Relaxed structures from a DFT study of an N dangling bond (backed by two Si) near the interface of Si3N4 on the polar faces of GaN

They can include metastable forms and reference structures, such as a clean host or a free molecule. Learned potentials proposed many of the starting structures, and made any amorphous part.

A reaction's end (Ga75H23N146Si50), relaxed in HSE06:
294
Lattice="11.4786 0 0 -0.4415 11.4701 0 -0.2932 -0.2245 23.9293" pbc="T T T"
H 7.251 10.3 0.023
N 10.162 1.23 0.446
N 0.03 6.628 0.538
N 9.184 4.403 0.683
N 6.995 1.964 0.817
N 3.839 2.713 0.835
N 0.763 3.565 0.833
N 6.132 4.98 0.759
N 2.167 8.857 0.838
N 10.54 9.636 0.791
N 4.304 11.087 0.776
N 1.687 0.432 0.861
N 3.056 5.776 0.884
N 8.307 7.357 0.928
N 5.266 8.078 0.899
N 7.419 10.402 1.011
Ga 8.74 2.499 1.253
Ga 9.233 10.972 1.32
Ga 6.53 0.269 1.448
Ga 0.404 1.681 1.361
Ga 5.691 3.173 1.407
Ga 10.952 4.874 1.412
Ga 4.755 6.26 1.415
Ga 1.781 7.029 1.366
Ga 10.136 7.839 1.35
Ga 0.842 10.182 1.395
Ga 3.377 0.902 1.453
Ga 2.583 4.082 1.465
Ga 7.846 5.561 1.454
Ga 3.918 9.338 1.494
Ga 7.001 8.614 1.561
N 0.356 1.744 3.339
N 8.8 2.506 3.271
N 10.969 4.833 3.335
N 10.108 7.846 3.313
N 9.222 10.939 3.3
N 6.534 0.195 3.402
N 3.478 0.949 3.406
N 5.654 3.262 3.369
N 2.571 4.001 3.409
N 7.877 5.55 3.376
N 4.817 6.317 3.386
N 1.692 7.091 3.353
N 3.911 9.365 3.414
N 0.817 10.124 3.367
N 7.005 8.612 3.464
Ga 1.684 0.453 3.986
Ga 10.094 1.238 3.992
Ga 7.013 1.997 3.953
Ga 3.902 2.735 4.029
Ga 0.804 3.511 3.999
Ga 9.213 4.269 3.98
Ga 6.105 5.03 4.019
Ga 3.025 5.806 3.979
Ga -0.051 6.601 4.016
Ga 8.354 7.334 4.015
Ga 2.123 8.862 4.023
Ga 10.533 9.646 3.977
Ga 7.458 10.428 4.006
Ga 5.231 8.083 4.057
Ga 4.345 11.158 4.058
N 7.008 1.989 5.927
N 9.218 4.277 5.932
N 3.023 5.806 5.948
N 10.533 9.647 5.937
N 1.691 0.459 5.963
N 10.096 1.225 5.957
N 3.903 2.744 5.981
N 0.811 3.512 5.956
N 6.118 5.034 5.962
N -0.064 6.583 5.964
N 8.347 7.345 5.956
N 5.229 8.096 5.99
N 2.132 8.876 5.972
N 7.457 10.415 5.957
N 4.345 11.161 6.002
Ga 6.564 0.211 6.595
Ga 3.448 0.968 6.624
Ga 0.383 1.733 6.624
Ga 8.763 2.495 6.581
Ga 5.676 3.245 6.591
Ga 2.578 4.026 6.602
Ga 10.982 4.789 6.593
Ga 7.888 5.554 6.563
Ga 4.786 6.3 6.598
Ga 1.714 7.086 6.593
Ga 10.106 7.878 6.601
Ga 7.007 8.625 6.574
Ga 3.897 9.37 6.61
Ga 0.812 10.153 6.621
Ga 9.219 10.911 6.605
N 8.758 2.501 8.532
N 5.669 3.239 8.544
N 10.996 4.791 8.546
N 7.885 5.568 8.499
N 4.792 6.291 8.544
N 1.72 7.092 8.536
N 7.001 8.627 8.517
N 3.896 9.357 8.55
N 6.555 0.196 8.557
N 3.45 0.971 8.586
N 0.393 1.729 8.6
N 2.578 4.022 8.564
N 10.114 7.906 8.551
N 0.821 10.153 8.596
N 9.221 10.908 8.562
Ga 9.208 4.302 9.127
Ga -0.051 6.603 9.141
Ga 8.339 7.356 9.121
Ga 5.24 8.084 9.139
Ga 10.082 1.228 9.182
Ga 6.995 1.981 9.19
Ga 3.902 2.759 9.217
Ga 0.834 3.515 9.248
Ga 6.133 5.021 9.155
Ga 3.017 5.807 9.198
Ga 2.138 8.862 9.223
Ga 7.452 10.396 9.181
Ga 4.329 11.139 9.164
Ga 1.709 0.445 9.287
Ga 10.549 9.681 9.285
N 8.351 7.379 11.035
N 10.052 1.241 11.112
N 9.202 4.342 11.051
N 6.148 4.99 11.102
N 3.012 5.815 11.143
N -0.055 6.636 11.061
N 5.254 8.05 11.076
N 7.445 10.388 11.144
N 4.295 11.085 11.103
N 6.992 1.96 11.157
N 3.902 2.771 11.185
N 2.152 8.838 11.181
N 1.734 0.433 11.288
N 0.829 3.525 11.252
N 10.562 9.747 11.319
Ga 6.499 0.144 11.711
Ga 8.775 2.565 11.695
Ga 10.96 4.87 11.657
Ga 7.877 5.626 11.715
Ga 4.808 6.256 11.707
Ga 10.095 7.9 11.736
Ga 7.007 8.588 11.707
Ga 3.53 0.968 11.801
Ga 0.33 1.706 11.85
Ga 5.683 3.231 11.793
Ga 1.677 7.059 11.82
Ga 3.94 9.277 11.753
Ga 2.605 4.079 11.926
Ga 9.131 11.005 11.87
Ga 0.933 10.102 12.015
H 4.095 1.139 13.441
H 0.02 1.454 13.373
H 2.369 2.231 13.441
N 6.127 -0.084 13.529
N 8.946 2.953 13.545
N 10.797 5.2 13.588
N 8.09 5.776 13.628
N 5.034 6.105 13.598
N 9.996 7.817 13.632
N 6.989 8.279 13.596
H 1.941 1.667 13.686
N 1.395 7.139 13.741
N 4.058 8.677 13.743
N 2.954 4.332 13.807
N 9.03 -0.006 13.933
N 5.585 3.154 13.852
H -0.017 4.537 14.011
N 1.569 9.821 13.967
H 6.548 3.385 14.109
Si 9.154 4.571 14.077
H 4.271 9.612 14.12
Si 8.402 7.414 14.152
Si 5.5 7.611 14.194
Si -0.221 6.836 14.267
Si 4.566 4.656 14.354
Si 5.519 1.273 14.484
H 0.422 2.657 14.46
Si 2.386 8.338 14.484
H 9.33 10.977 14.48
Si 6.962 11.167 14.62
Si 8.813 1.713 14.703
N 7.221 1.361 15.23
N 0.549 3.394 15.153
Si 2.175 3.916 15.268
Si 0.884 10.579 15.269
N 1.504 0.784 15.53
N 9.203 4.324 15.742
N 10.662 10.628 15.69
N 3.354 2.722 15.828
N 4.636 0.427 15.886
N 10.083 1.831 15.907
N 5.693 7.642 15.905
N 8.467 7.848 15.86
N 6.594 10.167 15.934
N -0.393 6.78 16.016
N 4.698 4.817 16.087
Si 10.607 3.452 16.17
N 2.805 8.036 16.171
Si -0.124 0.79 16.285
Si 3.018 1.161 16.285
H 9.044 5.11 16.356
N 1.945 5.246 16.41
Si 7.037 8.581 16.441
Si 9.803 7.575 16.901
Si 4.377 7.92 16.901
N 1.281 10.012 16.904
Si 5.266 10.857 16.908
H 6.378 2.005 17.029
Si 4.525 3.319 16.964
Si 3.445 5.38 17.205
Si 0.487 5.742 17.157
Si -0.369 10.188 17.31
N 4.246 9.566 17.529
N 11.062 4.204 17.612
Si 2.513 9.154 17.601
N 5.671 2.322 17.697
H 6.808 6.045 17.845
N 2.588 1.343 17.928
N 10.298 8.903 17.945
N -0.153 0.306 18.007
N 9.399 6.423 18.092
N 4.062 6.687 18.1
N 6.842 0.109 18.17
N 3.499 3.983 18.193
N 7.084 8.757 18.156
H 2.037 0.606 18.337
N 0.6 6.738 18.589
H 8.737 2.136 18.678
Si 7.927 5.986 18.799
Si 2.673 2.718 18.938
Si 7.363 10.352 18.876
Si 5.899 1.266 19.141
N 9.646 2.201 19.125
Si 10.059 3.882 19.05
N 8.354 4.42 19.339
N 2.109 8.836 19.335
Si 10.359 0.677 19.425
Si 10.565 6.505 19.378
N 8.972 10.664 19.503
Si 10.103 9.289 19.643
Si 6.5 8.116 19.718
Si 4.275 6.27 19.821
Si 1.601 7.256 19.935
N 4.977 -0.075 19.952
N 1.299 3.022 19.965
N 3.811 2.285 20.124
N 10.929 4.969 20.076
N 5.424 4.896 20.175
N 6.393 2.474 20.349
N 2.562 5.85 20.266
N 7.496 6.851 20.25
N 9.894 7.765 20.322
N 4.893 7.917 20.269
N 6.636 9.746 20.316
Si 7.108 4.037 20.433
N 2.138 0.31 20.505
Si 1.124 4.649 20.61
N -0.028 9.882 20.588
Si 1.718 10.054 20.575
Si 3.773 0.723 20.799
Si 4.894 3.356 20.752
Si 4.782 9.734 20.798
N 10.99 0.928 21.14
Si 1.132 1.594 21.051
H -0.383 10.696 21.102
N 0.695 7.353 21.547
Si 8.688 7.363 21.47
H 0.151 8.213 21.497
N 3.141 9.881 21.667
Si 7.261 10.084 21.913
N 8.371 0.27 22.155
N 7.363 4.29 22.171
N 0.772 4.822 22.319
N 8.196 8.733 22.322
N 4.52 3.623 22.412
N 9.543 6.017 22.361
N 5.53 10.141 22.399
H 7.569 0.813 22.491
N 4.073 0.93 22.474
Si 9.808 1.25 22.506
N 1.675 2.296 22.536
N 10.121 3.024 22.525
H 5.491 6.109 22.56
Si -0.169 6.227 22.641
Si 8.969 4.387 22.836
Si 5.787 4.712 22.936
Si 3.427 2.398 23.042
Si 0.379 3.345 23.04
Si 4.053 10.821 22.954
H 1.929 8.635 23.747
H 10.179 9.396 23.701
H 7.964 7.292 23.849
H 5.013 7.908 23.811
